Relaxed structures: Fm-3m Cs2PbCl6(110) on F-43m ZnTe(110)

1 cell of Cs2PbCl6(110) on 3 of ZnTe(110), with [1-10] along [1-1-2]; the film is strained by +1.6% and +1.6% in the plane and −0.6% along its normal. The learned potential PET-MAD placed the film on the substrate, for up to three pairs of terminations. DFT then relaxed up to 6 Å on each side of the interface, with the rest of the substrate held and the rest of the film rigid, and the same atoms of each slab alone.

The strained slab of Fm-3m Cs2PbCl6(110) alone (30 Cl, 10 Cs and 5 Pb atoms), relaxed in r2SCAN+rVV10:
45
Lattice="4.303 6.0853 0 -8.606 6.0853 0 0 0 32" pbc="T T F"
Cl 1.151 3.468 6.985
Cl 3.312 6.521 6.979
Pb 2.235 4.996 8.665
Cs -1.924 3.373 8.83
Cl 0.155 6.469 8.767
Cs -6.509 6.619 8.823
Cl -4.291 9.607 8.759
Cl 1.212 3.546 10.543
Cl 3.267 6.446 10.538
Cl -3.183 6.454 10.539
Cl -0.948 9.627 10.541
Cl -2.14 3.522 12.377
Pb -4.217 4.999 12.36
Cl -6.293 6.475 12.376
Cs 0.088 6.52 12.36
Cs -4.214 9.564 12.356
Cl -3.165 6.472 14.148
Cl -0.963 9.613 14.15
Cl 1.185 3.53 14.207
Cl 3.293 6.466 14.207
Cs -2.058 3.468 16.002
Pb 2.237 4.999 16.002
Cs -6.376 6.532 16.003
Cl 0.159 6.461 16.002
Cl -4.289 9.626 16.003
Cl 1.188 3.528 17.796
Cl 3.289 6.472 17.794
Cl -3.161 6.466 17.853
Cl -0.967 9.615 17.853
Cl -2.138 3.54 19.649
Pb -4.218 4.999 19.648
Cl -6.296 6.461 19.648
Cs 0.079 6.532 19.648
Cs -4.209 9.554 19.648
Cl 1.209 3.543 21.48
Cl 3.267 6.444 21.478
Cl -3.193 6.456 21.475
Cl -0.938 9.626 21.476
Cs -1.929 3.379 23.199
Cs -6.501 6.61 23.209
Pb 2.238 4.996 23.335
Cl 0.159 6.466 23.26
Cl -4.292 9.605 23.264
Cl 1.161 3.473 25.022
Cl 3.307 6.518 25.026
